Relaxed surfaces of AgPdSn2 (P-3m1)

Miller indices refer to the conventional cell with roughly a = 4.2 Å, c = 5.7 Å. A slab's termination, or an adsorbate's site, needn't be the most stable one. Unless it was free, the lattice is the bulk crystal's, which may come from another functional.

A (10-10) slab (2 Ag, 2 Pd and 4 Sn atoms), relaxed in RPBE:
8
Lattice="4.2874 0 0 0 5.7776 0 0 0 20.5883" pbc="T T F"
Sn 0 4.283 7.546
Ag 2.144 0.09 8.59
Pd 2.144 3.036 8.613
Sn 0 1.617 9.483
Sn 2.144 4.16 11.106
Pd 0 2.741 11.975
Ag 0 5.687 11.998
Sn 2.144 1.495 13.042

A (10-10) slab with C added as an adsorbate (4 Ag, 1 C, 4 Pd and 8 Sn atoms), relaxed in RPBE with the first 8 atoms held:
17
Lattice="4.2874 5.7776 0 -4.2874 5.7776 0 0 0 20.5883" pbc="T T F"
Sn 0 4.283 6.296
Sn 0 10.06 6.296
Ag -2.144 5.868 7.34
Ag 2.144 5.868 7.34
Pd -2.144 3.036 7.363
Pd 2.144 3.036 7.363
Sn 0 1.617 8.233
Sn 0 7.395 8.233
Sn 2.144 4.125 9.915
Sn -2.144 3.65 10.002
Pd 0.185 2.293 10.902
Pd -0.185 8.071 10.902
Ag -0.19 5.217 11.3
Ag 0.19 10.995 11.3
C -2.144 8.226 11.458
Sn 2.144 6.826 11.684
Sn -2.144 6.608 12.882

A (10-10) slab (4 Ag, 4 Pd and 8 Sn atoms), relaxed in RPBE with the first 8 atoms held:
16
Lattice="4.2874 5.7776 0 -4.2874 5.7776 0 0 0 20.5883" pbc="T T F"
Sn 0 4.283 6.296
Sn 0 10.06 6.296
Ag -2.144 5.868 7.34
Ag 2.144 5.868 7.34
Pd -2.144 3.036 7.363
Pd 2.144 3.036 7.363
Sn 0 1.617 8.233
Sn 0 7.395 8.233
Sn -2.144 4.124 9.861
Sn 2.144 4.123 9.859
Pd 0.001 2.72 10.729
Ag 0.001 5.672 10.717
Pd -0.001 8.497 10.729
Ag -0.001 11.449 10.717
Sn -2.144 7.25 11.785
Sn 2.144 7.253 11.784

A (10-10) slab with CH3 added as an adsorbate (4 Ag, 1 C, 3 H, 4 Pd and 8 Sn atoms), relaxed in RPBE with the first 8 atoms held:
20
Lattice="4.2874 5.7776 0 -4.2874 5.7776 0 0 0 20.5883" pbc="T T F"
Sn 0 4.283 6.296
Sn 0 10.06 6.296
Ag -2.144 5.868 7.34
Ag 2.144 5.868 7.34
Pd -2.144 3.036 7.363
Pd 2.144 3.036 7.363
Sn 0 1.617 8.233
Sn 0 7.395 8.233
Sn 2.138 4.144 9.837
Sn -2.149 4.201 9.862
Pd -0.013 2.758 10.758
Ag 0.048 5.698 10.821
Pd 0.003 8.536 10.756
Ag -0.059 11.475 10.823
Sn -2.149 7.249 11.733
Sn 2.138 7.345 11.916
C 2.132 7.367 14.142
H 2.985 6.786 14.516
H 1.192 6.935 14.508
H 2.218 8.407 14.485
